Relaxed structures from a DFT study of an O vacancy near the interface of amorphous Al2O3 on amorphous InGa3Zn2O8

They can include metastable forms and reference structures, such as a clean host or a free molecule. Learned potentials proposed many of the starting structures, and made any amorphous part.

A periodic cell (Al52Ga30In10O157Zn20, charge +2), relaxed in r2SCAN:
269
Lattice="11 0 0 0 11 0 0 0 25.3497" pbc="T T T"
Ga 8.335 3.862 0.213
O 7.784 9.377 0.248
O 0.245 9.898 0.269
In 2.499 3.897 0.413
Zn 7.328 0.302 0.694
Zn 3.587 0.682 0.687
O 5.598 7.165 0.782
Ga 9.527 9.119 0.902
Ga 5.513 5.218 1.027
Ga 3.405 7.315 1.041
O 5.748 3.195 1.239
O 3.649 5.449 1.187
O 8.88 5.431 1.197
In 10.913 6.188 1.228
O 1.471 7.714 1.219
O 8.997 2.806 1.602
Zn 10.937 2.885 1.634
O 0.345 0.998 1.717
O 2.959 2.294 1.695
O 3.268 10.139 1.798
Zn 1.427 9.687 1.856
O 8.913 10.542 2.167
O 6.203 0.397 2.307
O 0.713 4.486 2.35
O 9.789 7.809 2.298
Ga 5.991 2.166 2.703
Zn 8.22 6.441 2.741
O 3.873 7.795 2.844
O 5.928 5.497 2.899
Ga 10.24 0.428 3.072
Zn 8.697 3.761 3.195
O 7.188 7.979 3.242
Ga 2.781 2.038 3.472
Ga 5.547 7.269 3.46
O 0.328 9.864 3.541
Ga 3.837 9.879 3.505
In 7.246 10.005 3.51
O 4.582 2.627 3.95
Ga 10.629 8.12 3.911
O 7.267 2.609 3.954
O 0.83 6.725 3.952
Zn 4.692 4.664 4.069
Ga 1.147 4.806 4.105
O 2.938 0.408 4.243
O 9.97 1.816 4.289
O 8.691 5.284 4.3
Zn 2.679 7.139 4.39
O 5.382 9.695 4.499
O 1.679 2.933 4.615
O 2.979 5.213 4.806
Zn 1.516 10.359 4.991
O 8.508 10.727 5.034
O 2.89 8.927 5.053
Ga 8.229 1.581 5.163
O 5.047 7.112 5.305
O 10.01 8.183 5.614
Ga 5.285 2.489 5.685
O 0.385 4.672 5.847
Zn 10.764 2.768 5.851
O 5.763 4.268 5.855
Ga 4.521 8.797 6.018
O 6.507 1.196 6.053
In 7.813 4.929 6.161
Zn 10.695 6.437 6.447
O 8.727 2.84 6.516
In 2.313 3.995 6.585
Zn 4.751 5.873 6.773
In 9.031 9.631 6.756
O 0.925 10.601 6.755
O 3.858 2.349 6.924
O 1.335 7.266 7.118
O 4.349 10.448 7.066
Zn 2.375 0.829 7.211
O 7.015 9.284 7.272
Ga 6.143 10.889 7.29
O 9.178 5.801 7.412
O 1.086 2.408 7.454
Ga 0.895 8.957 7.572
O 6.413 5.96 7.804
O 4.32 8.004 7.846
O 3.288 5.224 8.002
O 9.144 0.268 8.184
O 10.206 8.823 8.373
In 8.199 2.132 8.489
Zn 2.598 7.053 8.574
O 6.171 1.171 8.698
Ga 4.487 1.975 8.703
In 6.294 7.882 8.805
Ga 3.915 9.75 8.827
O 2.119 9.237 8.943
O 3.221 0.71 9.116
Zn 9.232 4.987 9.114
Ga 0.631 2.555 9.244
Ga 6.068 4.846 9.248
O 7.572 3.916 9.376
O 9.916 3.106 9.5
O 4.768 3.512 9.582
O 5.524 9.663 9.738
O 1.746 3.871 9.932
Ga 9.647 7.906 9.851
Ga 9.712 10.98 9.944
Ga 3.412 4.734 9.997
O 7.894 7.444 10.005
O 4.957 6.111 10.1
O 0.391 0.918 10.217
O 10.186 6.212 10.336
Zn 1.826 10.705 10.27
O 2.139 6.741 10.546
Zn 6.35 0.211 10.603
O 8.227 0.993 10.576
O 9.992 9.444 10.972
In 0.744 5.209 11.244
O 3.039 9.665 11.29
In 9.09 2.625 11.645
Zn 8.072 6.38 11.728
O 3.584 4.816 11.94
Ga 2.255 8.112 11.851
O 5.239 0.968 12.037
Ga 4.675 6.356 11.965
O 0.017 3.324 12.117
O 8.305 4.519 12.147
O 6.296 6.956 12.409
Zn 3.838 10.791 12.63
O 10.108 0.9 12.815
Ga 0.81 1.508 12.769
Ga 9.968 9.162 12.859
O 3.621 7.523 12.963
O 8.641 7.881 12.977
O 0.717 8.291 12.969
O 1.965 0.12 13.298
Ga 6.123 1.904 13.336
O 0.59 5.592 13.27
O 5.955 3.725 13.544
O 7.967 2.148 13.571
Zn 4.037 4.086 13.642
Ga 6.888 8.264 13.59
O 6.567 10.053 13.725
Al 7.825 4.1 13.801
Al 0.182 4.014 13.942
O 1.424 2.7 13.968
Al 0.702 7.027 14.255
O 9.747 9.991 14.491
Ga 9.392 0.899 14.608
O 9.524 3.985 14.598
O 7.52 5.612 14.76
Al 3.787 7.521 14.82
O 4.24 5.701 14.933
O 3.43 9.398 14.952
Al 2.003 10.508 15.002
O 5.499 1.376 15.051
O 5.807 7.624 15.062
O 2.133 6.809 15.182
Al 6.468 10.869 15.264
O 3.334 3.429 15.441
O 10.379 7.247 15.358
Al 5.9 5.787 15.579
O 0.9 4.291 15.725
Al 8.803 6.472 15.72
O 10.554 1.896 15.829
Al 1.564 2.507 15.772
Al 2.594 5.142 15.789
O 8.044 0.39 15.891
O 2.344 0.933 15.966
O 8.295 8.196 16.048
Al 10.012 8.963 15.991
O 0.771 9.635 15.97
Al 4.825 2.703 16.127
Al 9.779 3.511 16.38
O 5.864 4.121 16.418
O 5.78 9.813 16.466
Al 4.103 9.418 16.638
Al 6.635 8.22 16.715
O 9.02 5.159 16.92
O 4.029 7.689 16.876
O 8.119 2.856 16.973
O 6.705 6.372 17.159
Al 7.344 4.424 17.365
Al 8.02 1.193 17.484
O 2.648 5.313 17.538
O 4.398 1.954 17.625
O 2.99 10.213 17.623
O 1.647 2.579 17.699
Al 1.246 9.641 17.709
Al 2.779 1.031 17.886
O 10.261 9.132 18.014
O 10.419 3.464 18.146
Al 2.936 6.99 18.094
O 1.476 7.974 18.192
O 6.597 0.604 18.323
Al 1.3 4.34 18.327
O 9.45 0.809 18.448
O 6.923 8.547 18.439
O 1.001 0.221 18.532
Al 0.018 1.799 18.499
O 0.214 5.728 18.553
Al 9.548 5.066 18.924
Al 7.327 6.841 18.92
Al 10.846 7.438 18.916
O 9.083 6.88 19.029
O 7.584 4.797 19.077
Al 5.216 1.571 19.199
Al 9.538 10.237 19.311
Al 6.454 10.061 19.383
O 3.483 0.956 19.642
O 4.805 9.355 19.649
O 3.546 6.797 19.721
O 1.985 4.238 20.036
O 6.04 2.922 20.125
O 6.046 6.457 20.091
O 0.574 1.902 20.207
O 8.047 10.079 20.211
Al 1.081 0.152 20.45
Al 6.219 4.714 20.532
O 5.786 0.471 20.621
O 9.856 4.71 20.649
O 0.264 7.512 20.639
Al 4.985 7.841 20.638
O 2.206 9.754 20.582
O 10.538 10.311 20.73
Al 3.883 10.501 20.666
Al 3.025 5.507 20.792
Al 1.387 3.036 21.226
O 4.445 4.616 21.392
Al 6.637 1.828 21.486
Al 0.109 5.843 21.509
Al 1.806 8.156 21.514
O 6.322 8.601 21.617
O 1.867 6.248 21.89
O 3.662 8.161 21.884
Al 7.687 9.579 21.884
O 8.319 2.345 21.979
O 7.255 4.88 22.039
Al 8.945 4.216 22.133
O 2.757 2.448 22.241
O 1.081 0.407 22.254
O 0.48 3.984 22.371
O 3.996 10.934 22.489
Al 10.704 10.175 22.565
Al 4.194 3.397 22.662
O 9.85 6.041 22.748
O 9.175 9.059 22.709
O 7.177 0.095 22.863
O 5.683 2.455 22.854
Al 2.552 0.822 23.035
O 0.893 8.824 23.027
Al 8.507 1.355 23.471
Al 6.631 5.748 23.467
O 5.06 6.379 23.48
Al 9.296 7.471 23.537
Al 4.248 7.888 23.499
Al 5.449 10.784 23.533
O 10.021 0.479 23.862
O 9.311 3.781 23.94
Al 0.077 3.98 24.05
O 7.635 7.1 24.06
O 5.413 9.125 24.163
O 4.075 3.459 24.43
O 2.156 0.54 24.698
O 2.928 7.999 24.671
Al 5.746 2.617 24.778
O 6.659 4.553 24.846
Al 1.099 8.376 24.776
O 7.567 1.931 24.881
O 5.218 0.836 24.952
O 0.575 2.604 25.05
O 0.937 5.174 25.009
O 10.303 7.705 24.987
Al 6.604 8.165 25.076
Al 0.431 0.753 25.196

A periodic cell (Al52Ga30In10O157Zn20), relaxed in r2SCAN:
269
Lattice="11 0 0 0 11 0 0 0 25.3497" pbc="T T T"
Ga 8.358 3.917 0.237
O 7.855 9.375 0.227
O 0.271 9.903 0.286
In 2.506 3.898 0.439
Zn 7.548 0.329 0.728
Zn 3.591 0.667 0.679
O 5.6 7.193 0.739
Ga 9.572 9.087 0.934
Ga 5.529 5.235 0.973
Ga 3.427 7.342 1.009
O 5.771 3.186 1.217
O 3.671 5.468 1.16
O 8.933 5.473 1.174
O 1.502 7.725 1.198
In 10.972 6.188 1.259
O 8.968 2.829 1.615
O 2.978 2.282 1.68
Zn 10.913 2.866 1.698
O 3.277 10.096 1.733
O 0.342 0.983 1.763
Zn 1.424 9.7 1.911
O 8.961 10.549 2.148
O 6.249 0.343 2.192
O 0.772 4.458 2.336
O 9.851 7.796 2.335
Ga 6.015 2.09 2.634
O 5.98 5.504 2.817
Zn 8.288 6.405 2.79
O 3.91 7.814 2.794
O 7.234 7.992 3.135
Ga 10.272 0.374 3.163
Zn 8.674 3.674 3.285
Ga 5.597 7.279 3.36
Ga 2.801 2.001 3.462
Ga 3.827 9.849 3.461
In 7.259 10.01 3.492
O 0.36 9.829 3.611
O 7.269 2.442 3.94
O 4.625 2.526 3.888
Zn 4.752 4.562 3.922
O 0.926 6.708 3.883
Ga 10.691 8.069 3.975
O 2.838 0.333 4.133
Ga 1.247 4.801 4.095
O 9.992 1.85 4.287
O 8.693 5.232 4.326
Zn 2.773 7.125 4.341
O 5.387 9.763 4.426
O 1.738 2.936 4.59
O 3.086 5.199 4.692
O 8.636 10.676 4.947
O 2.917 8.906 5.051
Ga 8.287 1.519 5.217
O 5.116 7.217 5.187
Zn 1.577 10.354 5.15
Ga 5.442 2.436 5.602
O 5.88 4.241 5.637
O 10.008 7.99 5.648
O 0.505 4.684 5.846
Zn 10.696 2.881 5.873
Ga 4.569 8.848 6.005
O 6.623 1.135 6.12
In 7.792 4.971 6.24
Zn 4.794 5.837 6.427
O 8.739 2.849 6.511
In 2.421 3.837 6.555
Zn 10.733 6.323 6.612
In 9.117 9.575 6.715
O 0.549 10.279 6.718
O 4.022 2.409 6.796
O 4.481 10.443 7.036
O 7.074 9.178 7.236
O 0.945 2.414 7.443
Ga 6.263 10.809 7.392
O 9.184 5.712 7.513
O 1.344 7.043 7.472
O 6.296 5.992 7.673
Zn 1.496 0.541 7.849
O 3.637 5.062 7.764
O 4.189 8.046 7.821
Ga 0.861 8.73 7.795
O 8.896 0.259 8.103
Ga 4.424 1.937 8.53
In 8.031 2.201 8.496
O 10.113 8.813 8.471
O 6.113 1.159 8.718
Zn 2.886 6.675 8.713
Ga 3.843 9.776 8.738
In 6.171 7.808 8.788
O 1.994 9.569 8.941
O 3.145 0.744 9.016
Ga 5.404 4.799 8.98
O 7.098 3.974 9.09
Ga 0.369 2.738 9.203
Zn 8.757 5.109 9.281
O 9.647 3.203 9.543
O 0.285 0.87 9.745
O 5.486 9.687 9.662
O 4.448 3.286 9.758
O 1.63 3.913 9.829
Ga 9.609 10.933 9.81
Ga 9.512 7.884 9.923
O 4.848 6.297 9.972
O 7.782 7.314 9.989
O 10.068 6.212 10.388
Zn 1.938 0.08 10.494
Zn 6.309 0.236 10.568
O 8.22 0.988 10.588
O 2.093 6.935 10.599
Ga 2.992 3.153 10.968
O 9.822 9.462 10.984
In 0.777 5.381 11.174
O 3.054 9.787 11.33
In 9.2 2.58 11.681
Zn 7.86 6.299 11.732
Ga 4.437 6.321 11.773
Ga 2.204 8.273 11.873
O 0.022 3.557 12.047
O 5.291 1.007 12.056
O 8.22 4.449 12.117
O 3.488 4.663 12.05
O 6.087 6.865 12.414
Ga 1.235 1.645 12.619
Zn 3.943 10.803 12.729
O 10.414 1.09 12.804
Ga 9.871 9.116 12.833
O 3.519 7.486 12.961
O 8.502 7.86 12.959
O 0.663 8.373 12.998
O 0.654 5.677 13.283
O 2.133 0.153 13.432
Ga 6.194 1.884 13.366
Ga 6.736 8.226 13.514
O 8.051 2.093 13.582
O 6.006 3.687 13.655
O 6.431 10.025 13.73
Al 0.176 4.077 13.827
Zn 4.107 4.126 13.754
Al 7.849 4.099 13.807
O 1.398 2.799 14.008
Al 0.73 7.09 14.269
O 9.716 10.041 14.414
Ga 9.52 0.966 14.535
O 9.551 4.014 14.571
O 7.526 5.62 14.769
Al 3.774 7.514 14.806
O 4.225 5.715 14.998
O 3.426 9.355 15.025
O 5.536 1.373 15.086
O 5.788 7.623 15.077
Al 2.042 10.528 15.07
O 2.123 6.843 15.261
O 10.363 7.314 15.326
Al 6.501 10.857 15.276
O 3.333 3.446 15.507
Al 5.904 5.796 15.598
Al 8.801 6.518 15.708
Al 1.531 2.529 15.784
O 0.86 4.316 15.831
Al 2.564 5.154 15.837
O 8.095 0.384 15.869
O 10.595 1.92 15.873
Al 9.983 9.029 15.937
O 2.348 0.971 16.023
O 0.731 9.696 15.984
Al 4.841 2.711 16.145
O 8.295 8.241 16.061
Al 9.873 3.584 16.359
O 5.875 4.137 16.458
O 5.788 9.825 16.491
Al 6.631 8.231 16.72
Al 4.117 9.399 16.69
O 8.175 2.887 16.936
O 9.058 5.205 16.908
O 4.093 7.684 16.969
O 6.743 6.391 17.157
Al 7.392 4.436 17.346
Al 8.059 1.219 17.44
O 4.413 1.964 17.644
O 2.66 5.327 17.585
O 2.98 10.222 17.629
O 1.65 2.597 17.745
Al 1.225 9.66 17.722
Al 2.784 1.053 17.895
Al 2.944 7.005 18.124
O 10.273 9.155 18.052
O 10.427 3.5 18.174
O 1.485 7.994 18.2
O 6.637 0.635 18.313
Al 1.293 4.359 18.335
O 6.933 8.559 18.446
O 9.461 0.839 18.456
Al 0.027 1.828 18.503
O 1.002 0.238 18.554
O 0.225 5.76 18.575
Al 9.565 5.088 18.934
Al 7.342 6.855 18.914
Al 10.85 7.469 18.927
O 7.611 4.807 19.066
O 9.092 6.899 19.055
Al 5.241 1.584 19.198
Al 9.55 10.272 19.321
Al 6.474 10.086 19.367
O 3.498 0.968 19.652
O 4.823 9.376 19.65
O 3.546 6.82 19.755
O 6.063 2.938 20.124
O 1.975 4.262 20.061
O 6.052 6.461 20.076
O 0.571 1.92 20.223
O 8.058 10.093 20.212
Al 1.086 0.172 20.456
Al 6.239 4.724 20.523
O 5.811 0.489 20.611
Al 5 7.852 20.633
O 2.209 9.768 20.584
O 9.876 4.731 20.66
O 0.282 7.533 20.652
O 10.54 10.339 20.748
Al 3.884 10.509 20.665
Al 3.029 5.517 20.808
Al 1.386 3.05 21.242
O 4.456 4.623 21.385
Al 6.659 1.843 21.483
Al 0.122 5.866 21.516
Al 1.822 8.175 21.525
O 6.344 8.593 21.614
O 1.878 6.263 21.913
O 3.681 8.195 21.884
Al 7.7 9.585 21.881
O 8.341 2.36 21.981
O 7.277 4.897 22.03
Al 8.972 4.236 22.146
O 1.097 0.426 22.257
O 2.768 2.469 22.252
O 0.472 3.98 22.395
O 4.007 10.948 22.477
Al 10.718 10.195 22.577
Al 4.21 3.417 22.667
O 9.189 9.072 22.709
O 7.188 0.109 22.847
O 5.704 2.482 22.845
O 9.86 6.063 22.75
Al 2.567 0.839 23.041
O 0.908 8.847 23.033
O 5.077 6.389 23.445
Al 8.521 1.361 23.466
Al 6.653 5.771 23.454
Al 4.282 7.908 23.49
Al 5.46 10.807 23.529
Al 9.317 7.491 23.551
O 10.03 0.486 23.87
O 9.315 3.803 23.953
Al 0.084 3.974 24.079
O 7.651 7.119 24.052
O 5.449 9.146 24.151
O 4.094 3.497 24.431
O 2.951 8.018 24.642
O 2.148 0.559 24.695
Al 5.753 2.607 24.776
O 6.685 4.583 24.84
Al 1.123 8.398 24.784
O 5.165 0.873 24.902
O 7.579 1.918 24.873
O 0.962 5.173 25.008
O 10.335 7.71 24.991
O 0.551 2.602 25.092
Al 6.641 8.199 25.077
Al 0.439 0.756 25.236

A periodic cell (Al52Ga30In10O157Zn20, charge +1, net moment 1 μB), relaxed in r2SCAN:
269
Lattice="11 0 0 0 11 0 0 0 25.3497" pbc="T T T"
Ga 8.366 3.936 0.236
O 7.863 9.382 0.231
O 0.271 9.902 0.293
In 2.511 3.908 0.45
Zn 3.573 0.678 0.684
O 5.591 7.208 0.73
Zn 7.566 0.33 0.758
Ga 5.533 5.25 0.979
Ga 3.431 7.358 1.023
Ga 9.576 9.091 0.951
O 5.769 3.192 1.221
O 3.674 5.481 1.17
O 8.934 5.489 1.189
O 1.507 7.731 1.208
In 10.981 6.188 1.277
O 8.986 2.842 1.602
O 2.972 2.293 1.698
Zn 10.935 2.865 1.711
O 0.348 0.979 1.757
O 3.284 10.121 1.765
Zn 1.432 9.713 1.925
O 6.273 0.352 2.229
O 8.972 10.543 2.179
O 0.774 4.462 2.378
O 9.877 7.808 2.36
Ga 6.044 2.105 2.641
O 5.983 5.527 2.824
Zn 8.3 6.461 2.794
O 3.909 7.84 2.814
O 7.22 8.027 3.148
Ga 10.303 0.367 3.174
Zn 8.694 3.738 3.245
Ga 5.592 7.296 3.38
Ga 2.819 2.01 3.481
Ga 3.823 9.874 3.501
In 7.267 10.032 3.559
O 0.404 9.852 3.651
O 4.649 2.539 3.9
O 7.314 2.489 3.925
Zn 4.755 4.57 3.909
O 0.944 6.705 3.938
Ga 10.732 8.094 3.998
Ga 1.266 4.8 4.143
O 2.843 0.354 4.174
O 10.061 1.849 4.293
O 8.726 5.275 4.311
Zn 2.789 7.143 4.378
O 5.377 9.822 4.503
O 1.77 2.934 4.639
O 3.114 5.205 4.722
O 8.671 10.705 4.99
O 2.896 8.938 5.095
Ga 8.344 1.561 5.182
O 5.093 7.267 5.202
Zn 1.588 10.437 5.255
Ga 5.468 2.467 5.608
O 5.918 4.263 5.643
O 10.081 8.043 5.681
Zn 10.801 2.808 5.923
O 0.551 4.659 5.916
O 6.667 1.176 6.097
Ga 4.522 8.891 6.053
In 7.853 4.992 6.216
Zn 4.816 5.842 6.392
O 8.811 2.862 6.497
In 2.454 3.807 6.609
Zn 10.81 6.363 6.606
O 4.069 2.393 6.834
In 9.281 9.669 6.775
O 0.629 10.331 6.861
O 4.49 10.492 7.149
O 7.209 9.267 7.286
Ga 6.296 10.834 7.321
O 9.238 5.764 7.481
O 1.445 7.04 7.48
O 1.035 2.346 7.582
O 6.352 6.055 7.619
O 3.706 5.061 7.776
Ga 0.984 8.73 7.834
O 4.258 8.084 7.855
O 9.129 0.331 8.198
Zn 1.488 0.428 8.38
In 8.111 2.213 8.449
Ga 4.51 1.896 8.536
O 10.227 8.755 8.484
O 6.21 1.15 8.695
Zn 2.981 6.697 8.71
In 6.273 7.863 8.731
Ga 5.511 4.863 8.902
Ga 3.914 9.784 8.877
O 7.179 4.007 9.007
O 2.086 9.578 9.025
Zn 8.824 5.146 9.222
Ga 0.387 2.745 9.287
O 3.328 0.786 9.388
O 9.667 3.268 9.556
O 4.629 3.329 9.7
O 5.576 9.65 9.739
O 1.673 3.945 9.904
Ga 9.566 7.907 9.924
Ga 9.706 0.036 9.953
O 4.903 6.312 9.958
O 7.841 7.318 9.961
O 0.344 1.013 10.089
Zn 6.379 0.228 10.53
O 10.076 6.218 10.451
O 8.199 1.024 10.603
O 2.127 6.984 10.612
Ga 3.201 3.401 10.828
O 9.801 9.483 11.012
In 0.809 5.417 11.18
Zn 3.18 0.631 11.399
O 3.407 9.706 11.494
In 9.056 2.644 11.649
Zn 7.93 6.312 11.67
Ga 4.518 6.393 11.753
Ga 2.249 8.345 11.852
O 5.206 0.869 12.047
O 0.003 3.404 12.046
O 3.491 4.776 12.04
O 8.161 4.467 12.136
O 6.165 6.884 12.406
Ga 0.781 1.599 12.636
O 10.068 1.008 12.814
Ga 9.899 9.157 12.844
Zn 4.631 9.872 12.938
O 3.59 7.513 12.976
O 8.602 7.812 12.989
O 0.696 8.387 12.984
O 1.877 0.177 13.135
O 0.563 5.645 13.243
Ga 6.043 1.897 13.316
O 7.885 2.129 13.61
O 5.886 3.699 13.598
Ga 6.887 8.063 13.638
Zn 4.014 4.144 13.745
Al 7.76 4.073 13.81
O 6.386 9.905 13.753
O 1.355 2.738 13.945
Al 0.138 4.054 13.857
Al 0.684 7.075 14.221
O 9.651 10.014 14.454
Ga 9.367 0.949 14.581
O 9.488 3.998 14.557
O 7.469 5.609 14.761
Al 3.745 7.469 14.829
Al 1.979 10.564 14.839
O 3.447 9.43 14.858
O 5.453 1.339 15.047
O 4.191 5.686 15.021
O 5.762 7.585 15.094
O 2.084 6.805 15.183
O 10.352 7.276 15.326
Al 6.441 10.864 15.284
O 3.276 3.425 15.476
Al 5.862 5.761 15.627
Al 1.5 2.499 15.732
O 0.82 4.295 15.733
Al 8.794 6.467 15.68
O 10.53 1.904 15.832
Al 2.509 5.135 15.812
O 8.015 0.382 15.875
O 2.309 0.934 15.892
Al 9.977 8.989 15.947
O 0.761 9.659 15.868
O 8.244 8.184 16.002
Al 4.786 2.689 16.12
Al 9.808 3.551 16.351
O 5.849 4.093 16.439
O 5.754 9.793 16.463
Al 4.066 9.437 16.588
Al 6.609 8.203 16.73
O 3.956 7.715 16.841
O 9.008 5.177 16.897
O 8.132 2.864 16.951
O 6.667 6.361 17.183
Al 7.347 4.412 17.367
Al 8.007 1.204 17.468
O 2.604 5.324 17.55
O 4.373 1.937 17.616
Al 1.215 9.667 17.618
O 2.962 10.231 17.572
O 1.623 2.574 17.675
Al 2.752 1.035 17.862
O 10.228 9.162 17.944
O 10.414 3.486 18.146
Al 2.889 7.011 18.084
O 1.438 8.009 18.154
O 6.585 0.603 18.305
Al 1.268 4.338 18.339
O 9.438 0.831 18.43
O 6.913 8.541 18.441
O 0.979 0.221 18.497
Al 0.005 1.81 18.479
O 0.2 5.746 18.546
Al 9.542 5.08 18.931
Al 7.317 6.835 18.93
Al 10.834 7.455 18.904
O 9.074 6.897 19.025
O 7.597 4.798 19.075
Al 5.201 1.564 19.191
Al 9.54 10.26 19.284
Al 6.442 10.053 19.397
O 3.456 0.951 19.628
O 4.778 9.358 19.615
O 3.52 6.805 19.701
O 1.963 4.239 20.04
O 6.042 2.915 20.113
O 6.023 6.441 20.081
O 0.575 1.907 20.183
O 8.055 10.11 20.187
Al 1.088 0.154 20.423
Al 6.208 4.704 20.542
O 5.768 0.469 20.602
O 0.269 7.523 20.624
Al 4.973 7.844 20.61
O 2.201 9.75 20.569
O 9.863 4.726 20.65
O 10.543 10.315 20.703
Al 3.871 10.498 20.656
Al 3.015 5.508 20.781
Al 1.372 3.03 21.235
O 4.434 4.611 21.373
Al 6.642 1.816 21.487
Al 0.105 5.861 21.511
Al 1.807 8.168 21.515
O 6.341 8.626 21.524
O 1.864 6.254 21.885
O 3.671 8.168 21.869
Al 7.699 9.595 21.862
O 8.327 2.358 21.974
O 7.265 4.89 22.031
Al 8.959 4.225 22.143
O 1.085 0.425 22.224
O 2.756 2.462 22.245
O 0.459 3.97 22.385
O 3.989 10.936 22.47
Al 10.712 10.194 22.555
Al 4.195 3.413 22.672
O 9.849 6.068 22.742
O 9.182 9.075 22.69
O 7.17 0.121 22.817
O 5.689 2.475 22.841
Al 2.55 0.829 23.031
O 0.897 8.842 23.023
O 5.074 6.384 23.425
Al 8.515 1.363 23.467
Al 6.652 5.772 23.457
Al 4.272 7.899 23.485
Al 5.444 10.812 23.527
Al 9.316 7.498 23.552
O 10.027 0.482 23.854
O 9.312 3.801 23.948
O 7.645 7.131 24.04
Al 0.084 3.966 24.078
O 5.459 9.14 24.114
O 4.09 3.497 24.434
O 2.948 8.026 24.644
O 2.139 0.549 24.685
Al 5.747 2.599 24.784
O 6.689 4.595 24.848
Al 1.118 8.403 24.788
O 5.149 0.869 24.904
O 7.57 1.905 24.875
O 0.956 5.166 25.019
O 10.333 7.711 24.996
O 0.551 2.597 25.09
Al 6.643 8.213 25.075
Al 0.434 0.753 25.236
